Relaxed structures from a DFT study of an O vacancy near the interface of amorphous HfO2 on amorphous InGa3Zn2O8

They can include metastable forms and reference structures, such as a clean host or a free molecule. Learned potentials proposed many of the starting structures, and made any amorphous part.

A reaction's end (Ga30HHf40In10O159Zn20, charge +1), relaxed in r2SCAN:
260
Lattice="11 0 0 0 11 0 0 0 25.96" pbc="T T T"
O 6.261 8.404 0.001
Ga 0.85 4.817 0.21
O 0.63 1.333 0.392
Ga 1.8 9.348 0.553
O 4.511 5.722 0.738
O 4.273 10.989 0.654
O 0.494 8.069 0.836
O 10.26 5.807 0.949
O 3.435 8.452 0.914
Zn 4.773 1.883 0.994
In 9.736 2.44 1.097
O 7.691 9.974 1.292
Zn 7.283 0.859 1.689
O 1.829 5.521 1.67
O 7.175 5.857 1.685
Zn 7.081 7.97 1.767
In 9.791 9.813 1.8
O 1.051 10.373 1.927
Ga 1.414 1.307 2.131
O 6.226 2.619 2.129
Zn 5.719 4.571 2.09
Ga 4.502 9.777 2.086
O 3.166 2.041 2.178
Ga 0.507 6.78 2.271
O 9.028 7.792 2.293
O 9.341 0.853 2.446
O 0.603 3.066 2.362
O 8.882 3.717 2.547
Ga 8.887 5.601 2.509
In 3.464 6.775 2.473
Zn 2.651 3.853 2.713
O 5.24 8.089 2.838
O 5.768 0.064 2.965
O 1.704 7.86 3.162
O 4.253 4.922 3.383
O 3.349 10.168 3.474
Zn 7.552 2.84 3.629
O 10.575 5.813 3.556
Zn 4.062 1.013 3.703
Ga 1.501 9.671 3.712
Ga 0.183 4.093 3.877
O 1.171 0.772 4.033
O 10.319 9.643 3.957
O 8.142 6.084 4.232
Ga 6.753 10.671 4.447
In 10.085 0.805 4.475
In 9.07 7.959 4.457
O 1.91 4.329 4.559
Ga 5.463 7.913 4.692
O 7.117 8.91 4.674
O 8.013 1.023 4.878
O 3.484 6.945 4.861
O 10.263 2.976 5.007
O 6.58 3.57 5.081
Ga 3.482 5.096 5.169
O 3.665 1.98 5.256
Ga 7.19 5.213 5.487
O 1.652 9.388 5.586
O 5.877 6.459 5.696
O 5.875 0.289 5.946
In 1.903 1.187 5.994
Ga 2.801 8.095 6.104
Zn 5.04 2.907 6.162
O 4.613 8.742 6.332
O 9.754 7.904 6.42
O 10.816 0.315 6.504
Ga 7.459 1.163 6.721
Zn 0.035 9.313 6.669
Ga 10.476 3.408 6.776
O 4.083 4.554 6.845
Ga 4.783 10.428 7.116
O 7.929 5.249 7.192
O 1.067 2.619 7.285
O 10.551 5.153 7.282
O 3.074 0.054 7.415
Zn 5.702 7.269 7.393
O 9.079 2.338 7.495
O 6.306 2.354 7.565
Ga 9.126 6.635 7.592
O 2.11 7.474 7.691
O 8.308 10.769 7.679
Ga 9.913 0.651 8.124
Zn 0.97 5.953 8.174
O 7.415 7.675 8.259
In 7.682 3.669 8.565
O 0.498 9.77 8.613
O 5.804 10.47 8.629
Ga 4.225 4.707 8.77
Ga 7.479 9.483 8.833
Zn 1.904 2.594 8.929
O 4.609 6.712 8.882
Ga 2.248 10.36 8.912
Zn 5.538 1.571 9.219
O 3.839 2.902 9.177
O 10.251 6.952 9.152
Ga 2.916 7.452 9.435
O 2.438 5.517 9.513
O 3.514 9.23 9.644
O 5.989 4.658 9.662
O 10.016 0.946 9.922
O 1.985 0.776 10.015
Ga 10.758 8.693 9.951
O 8.976 9.321 10.033
O 7.276 2.136 10.081
O 8.706 4.434 10.211
In 6.355 6.718 10.21
O 6.454 8.926 10.516
Ga 9.555 5.982 10.615
O 1.398 7.816 10.604
O 1.305 3.218 10.658
Ga 4.906 9.987 10.715
O 4.88 0.811 10.839
Zn 0.494 0.335 11.125
Ga 8.521 1.274 11.142
Ga 1.902 4.928 11.247
In 3.302 2.056 11.259
Zn 6.964 3.691 11.333
O 8.179 6.954 11.261
In 10.38 3.109 11.562
O 10.991 5.351 11.603
Ga 8.011 8.878 11.635
O 3.501 4.091 11.789
O 0.003 9.498 11.804
O 5.027 6.79 11.866
O 8.074 10.775 12.228
Ga 1.085 8.044 12.493
O 4.679 9.608 12.5
Ga 4.679 5.184 12.59
O 10.846 1.016 12.828
O 7.526 2.124 12.759
O 2.125 6.308 12.818
O 2.695 0.973 12.943
O 6.233 4.313 12.998
H 8.088 2.755 13.222
Zn 5.684 8.124 13.194
Zn 9.929 10.324 13.242
O 0.877 3.561 13.346
O 7.584 8.4 13.379
O 10.584 7.37 13.453
Zn 3.364 10.252 13.634
Hf 0.316 5.464 13.761
O 2.074 8.624 14.048
Hf 1.266 1.746 14.104
Hf 7.207 0.592 14.189
O 4.203 5.215 14.449
Zn 8.779 7.247 14.392
O 9.578 5.215 14.684
Hf 3.137 6.935 14.734
O 5.529 1.95 14.761
O 8.814 10.537 14.828
O 4.899 7.883 14.971
Hf 5.669 3.949 15.05
O 0.542 10.931 15.195
O 8.293 2.012 15.305
O 1.503 5.736 15.372
O 5.956 10.512 15.354
O 2.738 2.272 15.531
O 3.211 10.458 15.574
O 10.966 2.368 15.667
O 7.262 4.851 15.747
Hf 9.122 3.785 16.003
Hf 9.841 0.728 16.103
O 7.93 7.7 16.139
Hf 4.432 0.936 16.161
Hf 1.472 9.459 16.194
Hf 6.149 8.743 16.455
O 2.659 7.618 16.653
O 10.892 7.885 16.652
O 5.256 3.874 17.04
Hf 1.71 2.977 17.138
O 10.941 4.271 17.063
Hf 0.898 6.236 17.283
O 10.181 10.274 17.493
O 5.838 1.141 17.607
O 5.449 7.097 17.569
Hf 9.106 8.382 17.731
O 9.423 1.805 17.838
O 8.472 4.231 17.812
Hf 6.824 5.54 17.798
O 7.499 9.643 17.84
O 3.382 1.838 17.915
O 2.089 10.036 17.93
O 4.941 9.61 17.976
O 2.233 4.747 18.076
O 0.898 1.778 18.508
Hf 3.688 8.02 18.487
O 8.222 6.771 18.697
Hf 5.199 2.787 18.809
Hf 10.107 3.626 18.984
O 10.794 5.709 19.003
O 1.658 7.421 19
Hf 10.037 0.39 19.211
Hf 6.375 10.889 19.198
Hf 2.641 0.452 19.35
O 6.093 4.663 19.438
O 10.141 8.357 19.529
O 3.838 6.41 19.729
O 6.873 2.025 19.767
O 4.583 0.884 19.982
Hf 1.796 5.538 20.047
O 3.214 9.386 20.105
O 8.346 10.748 20.077
O 0.725 10.773 20.183
O 8.896 4.479 20.332
O 9.841 2.034 20.443
O 0.76 3.816 20.373
O 4.135 3.419 20.455
Hf 9.457 6.474 20.491
Hf 0.933 8.745 20.547
O 6.112 9.721 20.914
O 2.334 1.551 21.128
Hf 7.559 3.213 21.25
Hf 4.756 5.281 21.231
O 0.422 6.748 21.308
O 8.034 7.667 21.314
Hf 0.518 2.176 21.565
O 2.671 5.564 21.833
Hf 8.074 9.607 21.796
Hf 4.354 9.018 21.89
O 10.272 9.413 21.924
Hf 4.181 1.986 22.025
O 6.654 4.884 21.989
O 5.278 7.155 22.027
O 2.259 8.426 22.165
O 6.202 2.113 22.479
O 9.139 5.747 22.524
O 4.22 10.94 22.523
O 8.687 2.776 22.886
O 4.258 3.948 22.926
Hf 7.222 6.678 22.975
O 0.475 3.419 23.116
Hf 1.62 6.756 23.137
O 0.419 0.889 23.249
O 7.131 8.72 23.456
O 8.667 10.727 23.463
Hf 10.648 10.107 23.748
Hf 9.671 4.318 23.825
O 3.159 1.695 24.006
O 0.319 8.179 23.995
O 4.248 8.9 24.022
Hf 7.089 2.199 24.392
O 0.283 5.76 24.518
O 5.774 5.952 24.464
O 3.082 6.346 24.45
Hf 3.914 10.84 24.565
O 6.065 0.306 24.677
Hf 1.268 2.155 24.681
Hf 4.134 4.471 24.816
O 8.4 6.694 24.774
O 8.017 3.956 24.984
O 1.908 10.285 24.95
Hf 7.483 9.944 25.135
O 5.421 2.991 25.4
Hf 10.162 7.329 25.418
Hf 4.622 7.443 25.381
O 10.656 3.474 25.509
O 2.316 3.799 25.48
O 9.594 9.414 25.496
Zn 7.201 5.478 25.797
O 8.207 1.307 25.858

A reaction's end (Ga30HHf40In10O159Zn20, charge +1), relaxed in r2SCAN:
260
Lattice="11 0 0 0 11 0 0 0 25.96" pbc="T T T"
O 6.26 8.409 0.004
Ga 0.861 4.841 0.182
O 0.639 1.336 0.391
Ga 1.8 9.369 0.553
O 4.51 5.738 0.731
O 4.278 10.988 0.659
O 10.272 5.835 0.936
O 0.472 8.107 0.851
O 3.429 8.456 0.908
Zn 4.777 1.883 0.99
In 9.753 2.437 1.101
O 7.707 9.964 1.298
Zn 7.294 0.849 1.705
O 1.825 5.517 1.664
O 7.173 5.855 1.697
Zn 7.071 7.97 1.771
In 9.795 9.798 1.815
O 1.057 10.378 1.95
Ga 1.414 1.295 2.141
O 6.225 2.618 2.134
Zn 5.706 4.571 2.069
Ga 4.496 9.77 2.09
O 3.165 2.03 2.183
Ga 0.505 6.78 2.264
O 9.008 7.775 2.335
O 0.598 3.039 2.383
O 9.342 0.851 2.466
Ga 8.887 5.616 2.523
In 3.464 6.763 2.458
O 8.903 3.727 2.55
Zn 2.627 3.844 2.698
O 5.225 8.074 2.853
O 5.775 0.052 2.974
O 1.713 7.852 3.155
O 4.238 4.899 3.375
O 3.352 10.16 3.491
Zn 7.554 2.869 3.614
O 10.584 5.806 3.553
Zn 4.062 1.007 3.703
Ga 1.51 9.658 3.734
Ga 0.157 4.076 3.882
O 10.306 9.632 3.98
O 1.17 0.757 4.073
O 8.167 6.045 4.285
In 10.08 0.788 4.498
In 9.051 7.946 4.487
Ga 6.742 10.641 4.463
O 1.891 4.277 4.566
Ga 5.438 7.873 4.709
O 7.09 8.876 4.697
O 8.016 0.962 4.934
O 3.467 6.897 4.878
O 10.234 2.963 5.023
O 6.611 3.543 5.102
Ga 3.465 5.047 5.161
O 3.682 1.974 5.26
Ga 7.204 5.185 5.541
O 1.616 9.32 5.6
O 5.88 6.425 5.718
O 5.861 0.232 5.973
In 1.903 1.248 6.01
Ga 2.753 8.023 6.125
Zn 5.063 2.893 6.158
O 4.568 8.686 6.352
O 9.723 7.901 6.458
O 10.805 0.323 6.561
Zn 0.001 9.319 6.676
Ga 7.438 1.105 6.756
Ga 10.437 3.397 6.79
O 4.072 4.518 6.843
Ga 4.734 10.377 7.113
O 1.052 2.658 7.304
O 10.516 5.144 7.289
O 7.916 5.196 7.27
O 3.029 0.026 7.397
Zn 5.652 7.229 7.413
O 6.293 2.314 7.575
O 9.077 2.315 7.555
Ga 9.102 6.614 7.614
O 2.033 7.427 7.713
O 8.292 10.757 7.788
Ga 9.907 0.636 8.197
Zn 0.928 5.879 8.237
O 7.39 7.646 8.247
In 7.68 3.6 8.648
O 5.752 10.4 8.634
O 0.386 9.802 8.668
Ga 4.219 4.662 8.763
O 4.54 6.645 8.888
Ga 7.43 9.423 8.86
Ga 2.186 10.333 8.886
Zn 1.783 2.642 9.001
Zn 5.443 1.535 9.188
O 3.767 2.881 9.182
O 10.188 6.895 9.21
Ga 2.841 7.39 9.453
O 6.012 4.613 9.607
O 2.355 5.471 9.592
O 3.439 9.174 9.585
O 1.937 0.772 9.966
O 9.912 1.012 10.031
Ga 10.703 8.665 10.005
O 7.173 2.035 10.067
O 8.934 9.329 10.136
In 6.309 6.644 10.197
O 8.865 4.157 10.408
O 6.411 8.834 10.5
O 1.318 7.811 10.625
O 1.133 3.157 10.735
Ga 9.534 5.868 10.665
Ga 4.85 9.901 10.669
O 4.822 0.725 10.809
Ga 8.313 0.949 11.012
Zn 0.483 0.377 11.116
In 3.276 1.997 11.235
O 8.134 6.85 11.207
Ga 1.826 4.832 11.355
Zn 7.185 3.479 11.486
O 10.933 5.29 11.709
Ga 7.941 8.806 11.689
O 3.472 4.015 11.776
In 10.287 3.117 11.937
O 5.039 6.678 11.869
O 0.042 9.565 11.884
O 7.693 10.704 12.214
O 4.496 9.383 12.387
O 8.36 2.159 12.484
Ga 4.711 5.056 12.544
Ga 1.09 8.02 12.515
O 10.9 1.234 12.758
O 2.068 6.285 12.846
O 2.713 0.913 12.919
O 6.241 4.131 12.944
Zn 5.663 8.063 13.177
O 1.092 3.625 13.36
O 10.557 7.341 13.434
O 7.569 8.26 13.387
Zn 10.281 10.416 13.439
Zn 3.415 10.212 13.625
H 9.654 4.192 13.734
Hf 0.274 5.462 13.879
Hf 7.344 0.793 14.069
Hf 1.421 1.816 14.133
O 2.06 8.603 14.073
O 4.342 5.244 14.409
Zn 8.884 7.401 14.516
O 5.636 2.014 14.679
Hf 3.176 6.915 14.721
O 8.875 10.666 14.729
Hf 5.823 4.011 15.018
O 4.901 7.949 14.966
O 0.541 10.914 15.062
O 8.353 2.129 15.316
O 6.095 10.61 15.253
O 1.673 5.624 15.375
O 2.857 2.336 15.515
O 3.272 10.536 15.529
O 0.075 2.377 15.637
O 7.436 4.995 15.577
O 10.1 5.763 15.56
Hf 9.212 3.942 15.964
Hf 9.863 0.838 16.099
Hf 4.564 0.966 16.109
O 7.948 7.817 16.157
Hf 1.522 9.466 16.162
Hf 6.169 8.849 16.411
O 2.666 7.661 16.598
O 10.96 8.045 16.657
O 5.439 3.951 16.999
Hf 0.728 6.193 17.112
Hf 1.807 3 17.164
O 0.004 4.118 17.181
O 5.479 7.178 17.537
O 10.191 10.357 17.459
O 5.936 1.205 17.58
Hf 9.137 8.472 17.735
O 8.468 4.258 17.757
Hf 6.856 5.635 17.777
O 7.52 9.714 17.845
O 9.481 1.833 17.868
O 3.497 1.902 17.892
O 4.951 9.706 17.896
O 2.165 10.054 17.89
O 2.235 4.826 18.023
Hf 3.679 8.083 18.429
O 1.024 1.712 18.476
O 8.25 6.836 18.682
Hf 5.286 2.849 18.779
O 10.765 5.765 18.941
Hf 10.082 3.632 18.988
O 1.651 7.5 18.973
Hf 10.095 0.394 19.222
Hf 6.421 10.946 19.195
Hf 2.698 0.482 19.309
O 6.095 4.778 19.396
O 10.141 8.446 19.53
O 3.84 6.468 19.677
O 6.926 2.097 19.771
Hf 1.793 5.616 19.939
O 4.644 0.922 19.964
O 3.266 9.42 20.08
O 8.376 10.799 20.086
O 0.791 10.785 20.174
O 0.771 3.859 20.31
O 8.877 4.522 20.316
O 9.905 2.045 20.446
O 4.22 3.441 20.43
Hf 9.465 6.511 20.468
Hf 0.971 8.768 20.518
O 6.144 9.751 20.897
O 2.384 1.594 21.097
Hf 4.747 5.331 21.181
Hf 7.575 3.259 21.287
O 0.415 6.787 21.276
O 8.053 7.695 21.314
Hf 0.58 2.24 21.546
O 2.667 5.587 21.753
Hf 8.099 9.64 21.793
Hf 4.382 9.049 21.863
O 10.278 9.46 21.922
Hf 4.218 2.013 22.002
O 6.639 4.915 21.977
O 5.292 7.185 22.011
O 2.29 8.437 22.137
O 6.228 2.136 22.498
O 9.139 5.752 22.514
O 4.246 10.966 22.515
O 8.711 2.796 22.898
O 4.249 3.971 22.9
Hf 7.23 6.698 22.962
O 0.501 3.457 23.113
Hf 1.636 6.766 23.087
O 0.443 0.92 23.228
O 7.144 8.74 23.453
O 8.671 10.758 23.472
Hf 10.664 10.14 23.738
Hf 9.685 4.342 23.829
O 3.176 1.713 24.003
O 0.346 8.204 23.975
O 4.26 8.92 24.01
Hf 7.107 2.211 24.409
O 3.095 6.353 24.411
O 0.301 5.783 24.5
O 5.784 5.969 24.461
Hf 3.931 10.859 24.557
O 6.078 0.319 24.694
Hf 1.283 2.164 24.677
Hf 4.144 4.48 24.788
O 8.417 6.71 24.766
O 8.028 3.974 24.99
O 1.92 10.31 24.954
Hf 7.495 9.947 25.133
O 5.43 3.005 25.402
Hf 10.184 7.353 25.391
Hf 4.62 7.457 25.362
O 10.67 3.486 25.511
O 2.329 3.815 25.471
O 9.602 9.427 25.485
Zn 7.215 5.505 25.797
O 8.219 1.321 25.883

A reaction's end (Ga30HHf40In10O159Zn20, charge +1), relaxed in r2SCAN:
260
Lattice="11 0 0 0 11 0 0 0 25.96" pbc="T T T"
O 6.244 8.434 0.005
Ga 0.854 4.823 0.197
O 0.64 1.332 0.394
Ga 1.791 9.357 0.555
O 4.509 5.727 0.739
O 4.272 10.989 0.655
O 10.266 5.817 0.933
O 0.455 8.102 0.859
O 3.421 8.454 0.913
Zn 4.784 1.878 1.004
In 9.752 2.443 1.102
O 7.713 9.971 1.284
Zn 7.301 0.853 1.699
O 1.824 5.524 1.66
O 7.164 5.853 1.699
Zn 7.07 7.975 1.765
In 9.798 9.795 1.809
O 1.057 10.376 1.939
Ga 1.416 1.299 2.141
O 6.235 2.613 2.133
Zn 5.717 4.565 2.114
Ga 4.492 9.775 2.091
O 3.167 2.036 2.181
Ga 0.502 6.778 2.268
O 9 7.773 2.324
O 9.345 0.852 2.449
O 0.6 3.055 2.362
O 8.892 3.73 2.542
Ga 8.876 5.619 2.531
In 3.458 6.767 2.475
Zn 2.636 3.848 2.709
O 5.223 8.081 2.848
O 5.767 0.054 2.955
O 1.705 7.857 3.154
O 4.234 4.916 3.385
O 10.573 5.81 3.549
O 3.345 10.169 3.487
Zn 7.569 2.849 3.63
Zn 4.064 1.014 3.71
Ga 1.501 9.661 3.725
Ga 0.156 4.082 3.872
O 1.156 0.761 4.044
O 10.302 9.632 3.962
O 8.156 6.064 4.279
In 10.067 0.791 4.486
O 1.885 4.311 4.549
In 9.047 7.957 4.488
Ga 6.726 10.657 4.454
Ga 5.433 7.896 4.708
O 7.088 8.896 4.687
O 7.988 1.01 4.877
O 3.455 6.926 4.879
O 10.222 2.973 5
O 6.567 3.587 5.053
Ga 3.448 5.079 5.173
O 3.657 1.981 5.259
Ga 7.191 5.205 5.532
O 1.624 9.354 5.594
O 5.864 6.443 5.708
O 5.836 0.267 5.946
In 1.892 1.18 5.991
Zn 5.034 2.931 6.143
Ga 2.754 8.051 6.139
O 4.568 8.713 6.343
O 10.791 0.308 6.513
O 9.726 7.9 6.454
Ga 7.428 1.164 6.711
Zn 0.018 9.298 6.693
Ga 10.45 3.403 6.772
O 4.049 4.554 6.853
Ga 4.712 10.409 7.1
O 1.06 2.636 7.238
O 10.518 5.138 7.308
O 7.91 5.227 7.255
O 3.01 0.04 7.428
Zn 5.64 7.24 7.406
O 9.074 2.322 7.505
O 6.305 2.382 7.523
Ga 9.107 6.634 7.639
O 2.032 7.458 7.722
O 8.265 10.767 7.675
Ga 9.882 0.603 8.141
O 7.367 7.656 8.232
Zn 0.909 5.916 8.274
In 7.722 3.64 8.625
O 0.37 9.831 8.645
O 5.754 10.462 8.601
Zn 1.958 2.674 8.84
Ga 4.205 4.726 8.785
Ga 7.415 9.454 8.784
O 4.549 6.686 8.901
Ga 2.145 10.371 8.951
Zn 5.436 1.535 9.112
O 3.867 2.906 9.149
O 10.2 6.897 9.226
Ga 2.839 7.427 9.476
O 2.374 5.489 9.584
O 3.457 9.222 9.569
O 6.005 4.647 9.659
O 9.807 1.031 9.943
O 1.926 0.836 9.967
O 7.124 2.085 9.989
Ga 10.713 8.729 10.034
O 8.905 9.332 9.987
In 6.312 6.688 10.219
O 8.724 4.208 10.461
O 6.383 8.882 10.473
O 1.254 3.162 10.579
O 1.379 7.878 10.644
Ga 9.548 5.833 10.683
Ga 4.829 9.946 10.668
O 4.865 0.773 10.807
Ga 8.256 1.069 10.959
Zn 0.365 1.48 10.964
In 3.306 2.036 11.199
O 8.161 6.895 11.211
Zn 6.885 3.581 11.329
Ga 1.75 4.772 11.331
Ga 7.966 8.811 11.564
O 3.47 4.075 11.746
O 0.026 5.499 11.715
O 4.997 6.736 11.877
O 10.857 9.381 11.867
O 7.999 10.693 12.158
O 4.507 9.529 12.423
O 7.834 2.092 12.539
Ga 4.633 5.136 12.596
Ga 1.03 8.048 12.555
O 10.665 1.472 12.79
O 2.614 0.967 12.874
In 9.426 3.38 12.983
O 6.188 4.218 12.97
O 2.07 6.375 12.966
Zn 10.013 10.64 12.959
Zn 5.58 8.124 13.166
O 1.224 3.735 13.337
O 7.449 8.449 13.287
Zn 3.287 10.268 13.601
O 10.557 7.38 13.673
Hf 0.306 5.495 13.859
Hf 7.281 0.657 14.068
Hf 1.372 1.922 14.075
O 2.046 8.652 14.125
Zn 8.956 8.178 14.377
O 4.296 5.235 14.477
O 8.928 10.499 14.647
O 5.618 1.98 14.692
Hf 3.148 6.918 14.766
Hf 5.8 3.976 15.019
O 4.9 7.923 14.983
O 0.627 10.984 15.097
O 8.35 1.946 15.265
O 6.075 10.55 15.3
O 1.611 5.63 15.436
O 2.806 2.313 15.52
O 10.97 2.416 15.557
H 9.247 6.192 15.593
O 3.293 10.504 15.55
O 7.466 4.801 15.689
O 10.018 5.601 15.669
Hf 9.928 0.692 15.987
Hf 4.541 0.943 16.118
O 8.045 7.825 16.073
Hf 9.199 3.662 16.178
Hf 1.522 9.479 16.151
Hf 6.179 8.77 16.424
O 2.664 7.628 16.654
O 10.97 7.982 16.693
O 5.408 3.906 17.039
Hf 1.831 2.986 17.188
O 0.041 4.078 17.241
Hf 0.817 6.207 17.223
O 10.221 10.303 17.426
O 5.526 7.096 17.538
O 5.923 1.152 17.587
O 9.518 1.845 17.733
Hf 6.843 5.52 17.826
Hf 9.148 8.411 17.761
O 7.536 9.651 17.843
O 3.489 1.857 17.9
O 8.467 4.171 17.915
O 4.982 9.619 17.929
O 2.184 10.018 17.904
O 2.285 4.789 18.074
O 1.018 1.678 18.479
Hf 3.699 8.04 18.461
O 8.27 6.769 18.656
Hf 5.269 2.781 18.811
O 10.801 5.717 19.006
O 1.672 7.441 19.004
Hf 10.123 0.417 19.144
Hf 10.156 3.636 19.069
Hf 6.443 10.9 19.191
Hf 2.703 0.434 19.318
O 6.145 4.675 19.475
O 10.162 8.374 19.544
O 3.875 6.425 19.707
O 6.935 2.035 19.77
O 4.647 0.887 19.958
Hf 1.835 5.571 20.008
O 8.431 10.761 20.042
O 3.27 9.388 20.097
O 0.765 10.756 20.159
O 9.927 2.017 20.418
O 0.835 3.807 20.362
O 8.947 4.504 20.418
O 4.202 3.416 20.456
Hf 9.485 6.499 20.52
Hf 0.97 8.746 20.548
O 6.166 9.742 20.897
O 2.39 1.528 21.112
Hf 4.766 5.303 21.242
Hf 7.545 3.256 21.267
O 0.439 6.751 21.312
O 8.049 7.68 21.309
Hf 0.586 2.157 21.563
O 2.699 5.583 21.808
Hf 8.126 9.63 21.779
Hf 4.397 9.035 21.883
O 10.307 9.408 21.934
Hf 4.212 1.995 22.03
O 6.659 4.913 22.02
O 5.299 7.173 22.026
O 2.293 8.431 22.155
O 6.224 2.128 22.489
O 4.268 10.95 22.525
O 9.156 5.804 22.586
O 8.708 2.782 22.862
O 4.264 3.957 22.93
Hf 7.235 6.712 23.001
O 0.516 3.414 23.103
Hf 1.642 6.763 23.129
O 0.452 0.89 23.242
O 7.133 8.758 23.431
O 8.696 10.739 23.454
Hf 9.707 4.3 23.799
Hf 10.681 10.11 23.756
O 3.181 1.694 24.003
O 0.362 8.186 24.006
O 4.254 8.903 24.017
Hf 7.104 2.215 24.405
O 3.094 6.344 24.444
O 0.295 5.761 24.505
O 5.784 5.968 24.475
Hf 3.935 10.839 24.568
O 6.085 0.318 24.689
Hf 1.292 2.151 24.688
Hf 4.149 4.479 24.826
O 8.366 6.792 24.823
O 8.04 3.987 24.956
O 1.915 10.297 24.952
Hf 7.504 9.947 25.126
O 5.44 3 25.408
Hf 10.173 7.331 25.406
Hf 4.621 7.45 25.39
O 10.669 3.471 25.496
O 2.33 3.8 25.481
O 9.613 9.428 25.484
Zn 7.225 5.491 25.806
O 8.225 1.33 25.863
